Relaxed structures from a DFT study of these cases:
- an O vacancy with added N near the interface of amorphous Al2O3 on amorphous InGaZnO4
- an O vacancy near the interface of amorphous Al2O3 on amorphous InGaZnO4

They can include metastable forms and reference structures, such as a clean host or a free molecule. Learned potentials proposed many of the starting structures, and made any amorphous part.

A periodic cell (Al52Ga20In20NO157Zn20, charge +2, net moment 1 μB), relaxed in r2SCAN:
270
Lattice="11 0 0 0 11 0 0 0 25.6374" pbc="T T T"
O 0.23 9.932 0.244
Ga 8.385 3.669 0.303
O 7.554 9.443 0.359
In 2.534 3.903 0.484
Zn 6.868 0.233 0.677
Zn 3.59 0.494 0.708
O 8.976 5.28 1.059
In 10.935 6.097 1.123
In 3.409 7.515 1.145
O 1.308 7.716 1.105
O 5.798 3.115 1.212
Ga 5.634 5.008 1.171
O 3.838 5.413 1.216
In 9.43 9.055 1.163
O 3.079 2.193 1.622
O 9.103 2.592 1.617
O 3.325 9.731 1.585
Zn 0.005 2.843 1.709
O 0.436 0.92 1.768
Zn 1.456 9.756 1.836
O 5.592 0.253 2.164
O 0.946 4.451 2.153
Ga 5.782 1.994 2.627
O 9.702 7.45 2.556
O 8.854 10.502 2.613
O 6.404 5.551 2.792
Zn 8.484 5.748 2.945
O 4.459 7.672 2.995
Ga 10.428 0.273 3.174
Ga 2.872 1.99 3.428
In 4.374 9.868 3.446
Zn 8.842 2.784 3.537
O 0.455 9.677 3.514
O 1.219 6.699 3.658
O 7.177 1.897 3.799
O 4.621 2.643 3.916
Ga 1.383 4.842 3.952
Ga 10.851 7.896 3.96
O 2.941 0.3 4.08
Zn 5.077 4.668 4.074
O 9.316 4.49 4.227
O 1.643 2.961 4.326
Zn 3.042 7.065 4.297
In 6.137 7.359 4.336
O 6.175 9.422 4.379
In 7.629 10.893 4.421
O 10.077 1.453 4.506
O 3.26 5.128 4.538
O 7.995 6.873 5.037
Zn 1.705 10.099 5.02
O 3.132 8.795 5.1
O 6.257 4.125 5.523
Ga 5.716 2.339 5.56
Zn 0.1 2.806 5.631
O 10.744 8.027 5.748
O 0.838 4.832 5.834
O 8.948 10.108 5.817
In 8.329 4.949 5.981
O 6.666 0.885 6.075
O 5.097 6.754 6.085
In 2.767 3.967 6.343
O 4.113 2.251 6.564
Zn 0.355 6.45 6.732
In 8.789 8.191 6.708
O 1.005 10.652 6.746
In 3.985 8.25 6.969
In 9.954 0.435 7.052
Zn 2.75 0.839 7.108
O 9.707 2.566 7.099
O 1.466 2.466 7.153
Zn 5.661 5.348 7.401
O 9.476 6.21 7.392
O 4.214 10.335 7.37
O 1.869 7.559 7.576
O 7.436 4.437 7.808
O 7.022 8.743 7.794
In 6.398 10.788 7.804
Ga 0.918 9.147 7.852
O 3.982 4.463 7.97
O 8.386 0.366 8.486
Ga 4.353 2.684 8.53
O 10.19 8.885 8.453
O 6.022 1.881 8.645
In 8.033 2.556 8.553
In 0.232 3.06 8.769
Zn 8.552 5.523 9.036
O 3.297 1.134 9.094
O 4.23 8.26 9.091
O 10.884 0.991 9.253
O 5.927 6.055 9.293
O 1.965 9.685 9.346
Ga 3.873 10.151 9.279
Zn 2.274 7.515 9.576
O 9.455 3.833 9.654
In 6.333 8.101 9.67
O 5.659 10.391 9.926
Zn 1.586 0.491 9.972
O 1.653 3.9 10.001
Ga 10.003 7.941 10.076
O 8.329 7.085 10.214
O 4.499 3.384 10.373
Ga 4.701 5.247 10.373
O 0.482 6.923 10.373
In 9.334 0.218 10.467
Zn 5.976 1.393 10.57
O 7.904 1.764 10.681
O 3.19 6.344 10.79
Ga 2.834 2.99 11.172
O 9.75 9.361 11.278
O 2.08 1.379 11.575
In 1.196 5.33 11.612
In 9.139 3.066 11.711
O 3.424 9.332 11.774
O 5.414 5.891 12.043
Zn 7.504 6.375 11.981
Ga 4.228 7.478 11.974
O 5.931 8.421 11.982
O 5.159 1.218 12.274
O 10.972 3.65 12.298
Zn 5.073 10.302 12.28
O 10.061 1.009 12.424
O 8.11 4.665 12.475
O 2.794 4.163 12.566
Ga 0.856 1.255 12.909
Ga 9.808 8.939 13.088
O 8.316 7.776 13.261
Ga 2.298 9.123 13.254
Zn 4.33 4.839 13.431
O 0.548 8.286 13.394
O 3.235 7.369 13.494
O 0.563 5.618 13.64
Ga 5.947 2.012 13.686
O 7.815 2.202 13.757
Ga 6.694 8.452 13.8
O 1.497 10.759 13.797
O 5.867 3.816 14.031
Al 0.038 4 14.095
Al 7.717 4.093 14.094
O 6.272 10.21 14.057
O 0.722 2.346 14.353
Al 0.644 7.004 14.631
O 9.515 10.005 14.561
In 9.322 1.117 14.784
O 9.398 3.835 14.874
O 7.434 5.603 15.078
O 3.083 9.264 15.077
O 5.713 7.627 15.238
O 4.101 5.707 15.322
Al 3.615 7.533 15.305
O 5.33 1.46 15.382
Al 1.89 10.473 15.533
O 10.204 7.282 15.598
O 1.958 6.79 15.744
Al 6.192 10.941 15.663
O 3.037 3.386 15.764
Al 5.789 5.729 15.839
O 0.664 4.254 15.995
Al 2.438 5.051 16.047
Al 8.651 6.521 16.029
Al 9.815 9.022 16.046
Al 1.367 2.507 16.06
O 7.833 0.338 16.226
O 2.209 0.987 16.282
O 8.168 8.274 16.34
O 0.465 9.701 16.338
Al 4.58 2.782 16.375
O 10.49 1.891 16.542
Al 9.777 3.598 16.684
O 5.704 4.135 16.784
O 5.532 9.778 16.803
Al 6.498 8.235 16.931
O 8.928 5.194 17.212
O 8.043 2.866 17.257
O 3.942 7.689 17.282
O 6.618 6.409 17.398
Al 7.243 4.389 17.622
Al 7.882 1.199 17.767
O 2.5 5.213 17.827
Al 4.177 9.334 17.832
O 2.733 10.204 17.756
O 4.263 1.967 17.9
O 1.529 2.594 18.04
Al 0.991 9.611 18.043
Al 2.619 1.07 18.114
Al 2.713 6.883 18.308
O 10.326 3.557 18.497
O 10.175 9.12 18.512
Al 10.863 1.811 18.609
O 1.366 7.976 18.558
O 6.459 0.596 18.652
Al 1.173 4.308 18.667
O 6.718 8.525 18.719
O 0.833 0.214 18.831
O 9.29 0.862 18.771
O 0.151 5.766 18.962
Al 9.461 5.082 19.194
Al 7.205 6.823 19.152
O 7.446 4.786 19.347
O 8.944 6.867 19.314
Al 10.69 7.475 19.257
Al 5.079 1.574 19.442
O 4.546 9.391 19.642
Al 9.486 10.33 19.616
Al 6.371 10.021 19.753
O 3.322 0.947 19.886
O 3.472 6.747 19.921
O 0.445 1.938 20.435
O 1.954 4.224 20.355
O 5.972 6.447 20.406
O 5.918 2.888 20.451
O 7.987 10.193 20.458
Al 0.954 0.215 20.704
Al 4.839 7.814 20.71
Al 6.177 4.69 20.794
O 5.574 0.412 20.894
O 9.734 4.741 20.929
O 2.074 9.764 20.876
Al 3.734 10.534 20.907
O 0.053 7.529 21.002
Al 2.955 5.513 21.072
O 10.424 10.385 21.074
Al 1.304 3 21.474
O 6.18 8.838 21.486
Al 6.624 1.733 21.718
O 4.404 4.707 21.801
Al 0.018 5.808 21.766
Al 1.612 8.175 21.76
O 3.624 8.135 22.037
O 1.773 6.294 22.121
Al 7.611 9.663 22.081
O 8.255 2.396 22.197
Al 8.906 4.183 22.391
O 7.176 4.857 22.358
O 0.987 0.48 22.527
O 2.688 2.457 22.529
O 0.392 3.96 22.611
O 3.833 10.898 22.739
Al 4.145 3.35 22.919
Al 10.591 10.27 22.86
O 7.134 0.202 22.982
O 9.031 9.105 22.984
O 5.558 2.253 23.095
O 9.783 5.948 23.084
Al 2.446 0.84 23.322
O 0.714 8.854 23.273
Al 5.399 0.088 23.594
Al 9.337 7.498 23.72
Al 4.069 8.287 23.683
Al 8.601 1.613 23.791
Al 6.716 5.693 23.823
O 5.451 9.336 24.148
O 9.974 0.53 24.16
O 9.298 3.526 24.19
N 5.114 6.714 24.243
O 7.613 7.193 24.15
Al 0.089 3.908 24.314
O 4.125 3.536 24.677
O 2.789 8.231 24.815
O 2.143 0.525 24.986
Al 0.977 8.446 25.029
Al 6.651 8.396 25.008
Al 5.709 2.613 25.05
O 5.17 0.841 25.186
O 7.486 1.936 25.169
O 6.703 4.555 25.176
O 1.009 5.133 25.171
O 10.221 7.685 25.238
O 0.574 2.572 25.362
Al 0.424 0.75 25.512
O 5.452 7.094 25.584

A periodic cell (Al52Ga20In20NO157Zn20, charge +1, net moment 2 μB), relaxed in r2SCAN:
270
Lattice="11 0 0 0 11 0 0 0 25.6374" pbc="T T T"
O 0.266 9.906 0.249
Ga 8.336 3.702 0.337
O 7.56 9.44 0.272
In 2.55 3.912 0.504
O 5.613 7.081 0.457
Zn 6.958 0.234 0.721
Zn 3.554 0.509 0.694
Ga 5.659 5.231 1.106
O 8.962 5.303 1.091
In 3.526 7.482 1.104
O 1.363 7.702 1.124
In 9.415 9.065 1.091
O 5.829 3.209 1.193
In 10.941 6.114 1.167
O 3.807 5.361 1.321
O 3.085 2.179 1.64
O 9.103 2.625 1.632
O 3.343 9.766 1.582
Zn 0.004 2.859 1.682
O 0.414 0.938 1.755
Zn 1.465 9.645 1.853
O 0.933 4.455 2.174
O 5.791 0.264 2.334
O 9.649 7.504 2.544
O 8.791 10.585 2.472
Ga 5.787 2.087 2.593
O 6.387 5.559 2.846
Zn 8.446 5.787 2.968
Ga 10.369 0.279 3.112
O 4.335 7.671 3.068
Ga 2.84 2.005 3.443
Zn 8.855 2.847 3.541
O 0.396 9.698 3.498
In 4.283 9.857 3.482
O 1.087 6.702 3.689
O 7.167 2.044 3.812
O 4.59 2.661 3.902
Zn 5.006 4.677 4.005
Ga 1.347 4.857 3.972
Ga 10.752 7.942 3.98
O 2.892 0.324 4.117
In 7.397 10.903 4.172
O 1.611 2.984 4.343
O 9.348 4.534 4.258
Zn 2.911 7.09 4.286
In 6.047 7.312 4.33
O 10.1 1.442 4.505
O 6.04 9.374 4.45
O 3.213 5.159 4.563
O 7.938 6.874 5.021
Zn 1.612 10.157 5.04
O 2.985 8.813 5.116
Ga 5.694 2.399 5.531
O 6.188 4.198 5.529
O 8.784 10.052 5.515
Zn 0.117 2.937 5.667
O 10.664 8.093 5.773
O 0.848 4.896 5.887
O 6.575 0.873 5.954
In 8.294 4.966 5.984
O 5.037 6.798 6.126
In 2.78 4.039 6.397
In 9.779 0.534 6.539
O 4.116 2.312 6.591
In 8.688 8.225 6.632
O 0.84 10.729 6.727
Zn 0.294 6.513 6.756
O 9.696 2.631 7.023
In 3.874 8.28 6.952
Zn 2.713 0.913 7.12
O 1.473 2.517 7.178
O 4.13 10.381 7.32
Zn 5.645 5.383 7.39
O 9.413 6.273 7.402
O 1.75 7.665 7.608
In 6.343 10.806 7.689
O 7.414 4.429 7.806
O 7.017 8.789 7.794
Ga 0.807 9.273 7.897
O 3.989 4.499 8.033
O 8.42 0.402 8.178
In 8.064 2.548 8.522
O 6.053 1.872 8.64
Ga 4.387 2.703 8.561
O 10.1 9.008 8.584
In 0.23 3.044 8.806
Zn 8.525 5.507 9.043
O 3.308 1.157 9.12
O 4.184 8.309 9.061
Ga 3.858 10.203 9.234
O 5.918 6.099 9.275
O 1.935 9.746 9.35
O 10.929 1.086 9.484
Zn 2.242 7.582 9.584
O 9.426 3.801 9.651
In 6.298 8.134 9.662
O 5.681 10.384 9.821
O 1.684 3.888 10.005
Zn 1.621 0.506 10.103
Ga 9.977 7.894 10.117
In 9.33 10.956 10.054
O 8.306 7.065 10.226
Ga 4.683 5.272 10.342
O 4.528 3.405 10.384
O 0.474 6.909 10.369
Zn 6.076 1.276 10.555
O 8.027 1.533 10.594
O 3.189 6.391 10.767
Ga 2.869 2.993 11.191
O 9.751 9.357 11.289
In 1.198 5.316 11.597
O 2.159 1.386 11.684
In 9.172 2.865 11.726
O 3.389 9.355 11.802
O 5.426 5.917 12.018
Zn 7.518 6.283 11.968
Ga 4.22 7.499 11.965
O 5.898 8.47 11.956
O 5.197 1.216 12.238
O 10.953 3.665 12.258
O 8.109 4.543 12.4
Zn 5.009 10.317 12.371
O 2.826 4.216 12.538
O 10.095 1.045 12.712
Ga 0.913 1.261 13.012
Ga 9.796 8.934 13.094
O 8.305 7.742 13.219
Ga 2.289 9.118 13.296
Zn 4.345 4.881 13.423
O 0.546 8.274 13.4
O 3.252 7.362 13.499
O 0.597 5.606 13.641
Ga 5.921 2.031 13.678
O 7.778 2.18 13.752
Ga 6.691 8.432 13.761
O 1.518 10.747 13.88
O 5.865 3.835 14.023
Al 0.06 3.989 14.048
Al 7.742 4.057 14.055
O 6.252 10.186 14.054
O 0.957 2.486 14.336
Al 0.657 6.987 14.635
O 9.488 9.936 14.587
In 9.308 1.067 14.762
O 9.434 3.8 14.835
O 7.467 5.575 15.043
O 3.116 9.245 15.097
O 5.739 7.607 15.22
O 4.121 5.701 15.332
Al 3.644 7.516 15.312
O 5.317 1.446 15.37
O 10.216 7.244 15.601
Al 1.935 10.448 15.611
O 1.976 6.785 15.748
Al 6.188 10.928 15.655
O 3.069 3.399 15.818
Al 5.821 5.689 15.815
Al 8.658 6.492 16.03
Al 1.409 2.517 16.073
O 0.667 4.262 16.079
Al 2.452 5.051 16.07
Al 9.832 8.981 16.056
O 7.828 0.313 16.212
O 2.246 0.992 16.304
Al 4.596 2.762 16.397
O 8.19 8.24 16.362
O 0.474 9.671 16.363
O 10.53 1.867 16.483
Al 9.827 3.578 16.653
O 5.739 4.103 16.772
O 5.542 9.757 16.796
Al 6.511 8.213 16.923
O 8.076 2.821 17.231
O 8.939 5.155 17.192
O 3.964 7.671 17.288
O 6.64 6.385 17.373
Al 7.28 4.337 17.605
O 2.735 10.176 17.727
Al 7.901 1.163 17.758
O 2.527 5.209 17.848
Al 4.191 9.318 17.832
O 4.293 1.942 17.921
Al 2.636 1.058 18.136
O 1.544 2.578 18.058
Al 0.992 9.592 18.072
Al 2.732 6.877 18.315
O 10.326 3.521 18.489
O 10.185 9.1 18.547
O 6.486 0.558 18.648
Al 10.88 1.79 18.617
Al 1.168 4.301 18.635
O 1.379 7.957 18.571
O 6.729 8.499 18.716
O 0.857 0.207 18.834
O 9.311 0.821 18.759
O 0.141 5.752 18.909
Al 7.209 6.79 19.136
Al 9.47 5.051 19.185
O 7.468 4.739 19.326
O 8.946 6.834 19.316
Al 10.693 7.447 19.259
Al 5.109 1.535 19.463
O 4.555 9.363 19.632
Al 9.477 10.305 19.645
Al 6.381 9.995 19.758
O 3.335 0.913 19.894
O 3.477 6.734 19.929
O 1.916 4.227 20.348
O 0.44 1.925 20.442
O 5.971 6.397 20.373
O 5.953 2.83 20.475
O 7.984 10.157 20.497
Al 0.959 0.21 20.712
Al 4.847 7.78 20.703
Al 6.202 4.635 20.772
O 5.572 0.367 20.881
O 9.779 4.711 20.919
O 2.066 9.769 20.862
Al 3.753 10.496 20.931
O 0.075 7.5 20.998
Al 2.948 5.488 21.056
O 10.432 10.377 21.086
Al 1.3 2.995 21.475
O 6.177 8.774 21.498
O 4.393 4.66 21.746
Al 6.604 1.664 21.804
Al 0.033 5.799 21.788
Al 1.625 8.181 21.754
O 3.6 8.213 21.988
O 1.799 6.285 22.135
Al 7.585 9.614 22.124
O 8.28 2.316 22.239
O 7.244 4.809 22.289
Al 8.938 4.127 22.365
O 0.994 0.476 22.534
O 2.696 2.452 22.514
O 0.394 3.948 22.63
O 3.866 10.903 22.768
Al 4.149 3.353 22.927
Al 10.599 10.251 22.872
O 7.015 0.113 23.008
O 9.046 9.082 22.991
O 5.607 2.36 23.136
O 9.78 5.941 23.084
Al 2.464 0.84 23.313
O 0.745 8.854 23.276
N 5.057 6.467 23.619
Al 4.068 8.102 23.641
Al 6.75 5.651 23.742
Al 9.296 7.474 23.747
Al 5.372 10.886 23.733
Al 8.687 1.683 23.871
O 9.998 0.518 24.194
O 9.314 3.511 24.209
O 7.577 7.159 24.173
O 5.38 9.156 24.246
Al 0.1 3.912 24.337
O 4.09 3.526 24.688
O 2.796 8.087 24.783
O 2.149 0.516 24.974
Al 5.724 2.635 25.043
Al 1.005 8.399 25.024
O 6.723 4.537 25.108
O 5.191 0.817 25.238
O 7.508 1.921 25.202
O 0.994 5.139 25.203
O 10.243 7.66 25.234
Al 6.565 8.223 25.194
O 0.596 2.565 25.361
Al 0.443 0.732 25.519

A periodic cell (Al52Ga20In20NO157Zn20, charge +3), relaxed in r2SCAN:
270
Lattice="11 0 0 0 11 0 0 0 25.6374" pbc="T T T"
O 5.473 7.021 0.043
Ga 8.376 3.667 0.309
O 0.229 9.927 0.254
O 7.526 9.395 0.353
In 2.538 3.901 0.499
Zn 6.909 0.204 0.721
Zn 3.533 0.506 0.684
Ga 5.629 5.053 1.126
O 8.988 5.272 1.068
In 10.942 6.102 1.131
In 3.43 7.49 1.129
O 1.321 7.722 1.132
In 9.412 9.049 1.128
O 5.793 3.13 1.218
O 3.817 5.38 1.299
O 3.078 2.175 1.647
O 9.098 2.604 1.645
O 3.329 9.778 1.61
Zn 0.003 2.854 1.7
O 0.414 0.929 1.777
Zn 1.45 9.725 1.845
O 0.945 4.455 2.164
O 5.798 0.23 2.36
O 8.807 10.55 2.544
Ga 5.792 2.036 2.635
O 9.666 7.469 2.551
O 6.393 5.555 2.791
Zn 8.47 5.753 2.932
O 4.417 7.675 3.005
Ga 10.383 0.275 3.156
Ga 2.853 2 3.45
O 0.414 9.689 3.51
In 4.32 9.869 3.481
Zn 8.866 2.807 3.555
O 1.156 6.702 3.68
O 7.162 2.03 3.862
O 4.606 2.667 3.922
Zn 5.04 4.679 4.021
Ga 1.367 4.856 3.961
Ga 10.799 7.916 3.96
O 2.932 0.334 4.159
O 9.351 4.514 4.234
O 1.625 2.985 4.342
Zn 2.984 7.081 4.267
In 6.095 7.331 4.337
In 7.452 10.89 4.255
O 6.06 9.384 4.498
O 10.097 1.427 4.557
O 3.243 5.152 4.558
O 7.962 6.868 5.041
Zn 1.645 10.128 5.025
O 3.045 8.801 5.092
Ga 5.723 2.381 5.543
O 6.206 4.2 5.559
O 8.814 10.071 5.637
Zn 0.132 2.89 5.656
O 10.697 8.067 5.754
O 0.857 4.881 5.875
O 6.637 0.892 6.027
In 8.352 4.963 5.975
O 5.059 6.777 6.113
In 2.789 4.038 6.386
O 4.129 2.315 6.59
In 9.823 0.513 6.702
Zn 0.339 6.506 6.741
In 8.739 8.216 6.671
O 0.903 10.72 6.726
In 3.928 8.281 6.941
Zn 2.732 0.891 7.085
O 9.711 2.637 7.06
O 1.493 2.518 7.178
O 4.175 10.363 7.338
Zn 5.68 5.356 7.352
O 9.457 6.232 7.395
O 1.815 7.645 7.584
In 6.407 10.795 7.743
O 7.438 4.44 7.802
O 7.017 8.762 7.797
Ga 0.845 9.24 7.861
O 4.011 4.504 8.041
O 8.45 0.397 8.349
In 8.059 2.545 8.542
Ga 4.376 2.684 8.541
O 10.136 8.909 8.468
O 6.046 1.877 8.647
In 0.228 3.068 8.783
Zn 8.544 5.523 9.031
O 3.305 1.143 9.095
O 4.193 8.288 9.081
O 5.92 6.087 9.244
Ga 3.865 10.195 9.239
O 1.943 9.727 9.343
O 10.929 1.082 9.401
Zn 2.252 7.595 9.569
O 9.429 3.832 9.661
In 6.32 8.136 9.666
O 5.671 10.382 9.86
Zn 1.619 0.516 10.036
O 1.648 3.928 10.019
Ga 9.979 7.942 10.063
O 8.314 7.077 10.21
Ga 4.643 5.253 10.258
In 9.365 0.165 10.366
O 4.495 3.388 10.377
O 0.481 6.952 10.353
Zn 6.009 1.325 10.554
O 7.94 1.68 10.652
O 3.171 6.379 10.748
Ga 2.834 3.012 11.174
O 9.746 9.359 11.276
O 2.13 1.402 11.636
In 1.173 5.372 11.595
In 9.136 2.989 11.725
O 3.414 9.339 11.784
Ga 4.226 7.49 11.944
O 5.407 5.872 11.963
Zn 7.509 6.357 11.963
O 5.925 8.415 11.963
O 5.184 1.207 12.253
O 10.935 3.711 12.284
O 8.115 4.641 12.443
Zn 5.035 10.301 12.354
O 10.074 1.021 12.504
O 2.818 4.242 12.537
Ga 0.883 1.231 12.954
Ga 9.81 8.927 13.085
O 8.313 7.761 13.234
Ga 2.297 9.113 13.269
Zn 4.362 4.893 13.404
O 0.555 8.276 13.386
O 3.266 7.346 13.48
O 0.59 5.631 13.632
Ga 5.947 2.026 13.666
O 7.812 2.214 13.738
Ga 6.704 8.443 13.796
O 1.506 10.743 13.835
O 5.877 3.84 13.983
Al 0.057 4.023 14.098
Al 7.74 4.099 14.083
O 6.259 10.198 14.05
O 0.862 2.436 14.301
Al 0.654 7.006 14.64
O 9.509 9.971 14.562
In 9.304 1.081 14.756
O 9.415 3.846 14.851
O 7.446 5.604 15.062
O 3.11 9.248 15.06
O 5.726 7.625 15.233
O 4.125 5.701 15.313
Al 3.645 7.524 15.302
O 5.335 1.47 15.357
O 10.212 7.266 15.602
Al 1.929 10.453 15.575
O 1.982 6.791 15.733
Al 6.183 10.941 15.658
O 3.058 3.397 15.775
Al 5.809 5.729 15.848
Al 1.392 2.513 16.043
O 0.673 4.265 16.001
Al 8.656 6.51 16.038
Al 2.452 5.054 16.051
Al 9.826 9.006 16.053
O 7.827 0.33 16.206
O 2.234 0.994 16.274
O 8.179 8.265 16.339
O 0.478 9.681 16.338
Al 4.59 2.777 16.38
O 10.508 1.885 16.452
Al 9.791 3.582 16.666
O 5.732 4.122 16.763
O 5.536 9.773 16.801
Al 6.514 8.237 16.938
O 8.064 2.843 17.241
O 8.934 5.175 17.208
O 3.961 7.677 17.284
O 6.635 6.406 17.393
Al 7.263 4.36 17.624
O 2.739 10.183 17.707
Al 7.898 1.178 17.758
O 2.51 5.212 17.83
Al 4.191 9.323 17.844
O 4.283 1.954 17.899
O 1.534 2.582 18.032
Al 0.997 9.593 18.045
Al 2.634 1.06 18.11
Al 2.735 6.877 18.318
O 10.332 3.531 18.484
O 10.183 9.102 18.512
O 6.48 0.583 18.649
Al 10.889 1.798 18.637
O 1.375 7.958 18.555
O 9.322 0.835 18.742
Al 1.188 4.295 18.663
O 6.743 8.522 18.721
O 0.864 0.2 18.827
O 0.15 5.743 18.962
Al 9.46 5.053 19.205
Al 7.211 6.811 19.155
O 7.457 4.766 19.345
O 8.956 6.848 19.325
Al 10.701 7.456 19.253
Al 5.099 1.562 19.445
O 4.555 9.377 19.644
Al 9.492 10.313 19.621
Al 6.387 10.009 19.768
O 3.333 0.929 19.875
O 3.477 6.741 19.932
O 0.461 1.921 20.437
O 1.952 4.22 20.354
O 5.974 6.431 20.398
O 5.923 2.871 20.468
O 8.001 10.2 20.48
Al 0.983 0.193 20.704
Al 4.848 7.801 20.729
Al 6.175 4.674 20.808
O 5.577 0.4 20.885
O 9.739 4.712 20.94
O 2.11 9.752 20.887
Al 3.769 10.539 20.924
O 0.092 7.493 20.998
Al 2.968 5.499 21.078
O 10.456 10.349 21.061
Al 1.318 2.988 21.479
O 6.192 8.829 21.479
Al 6.604 1.712 21.759
O 4.408 4.694 21.806
Al 0.035 5.765 21.792
Al 1.653 8.171 21.783
O 1.784 6.282 22.13
O 3.64 8.105 22.065
Al 7.612 9.652 22.102
O 8.245 2.374 22.216
Al 8.883 4.171 22.402
O 7.173 4.856 22.36
O 0.994 0.473 22.52
O 2.7 2.453 22.528
O 0.42 3.96 22.618
O 3.858 10.919 22.751
Al 4.149 3.353 22.948
Al 10.602 10.255 22.856
O 7.1 0.174 23.006
O 9.048 9.087 22.981
O 5.569 2.275 23.136
O 9.795 5.933 23.087
Al 2.454 0.837 23.315
O 0.732 8.847 23.274
Al 5.391 0.012 23.672
Al 9.337 7.478 23.732
Al 4.099 8.147 23.721
Al 8.611 1.614 23.812
Al 6.679 5.694 23.828
O 9.981 0.518 24.161
O 9.303 3.513 24.194
O 7.641 7.155 24.181
O 5.424 9.281 24.189
Al 0.092 3.908 24.32
N 5.091 6.621 24.265
O 4.107 3.497 24.712
O 2.792 8.223 24.834
O 2.122 0.522 24.975
Al 6.613 8.306 25.032
Al 0.988 8.443 25.035
Al 5.718 2.598 25.066
O 7.5 1.913 25.198
O 6.72 4.523 25.17
O 1.01 5.13 25.183
O 10.247 7.672 25.238
O 5.188 0.81 25.257
O 0.569 2.57 25.371
Al 0.409 0.745 25.513
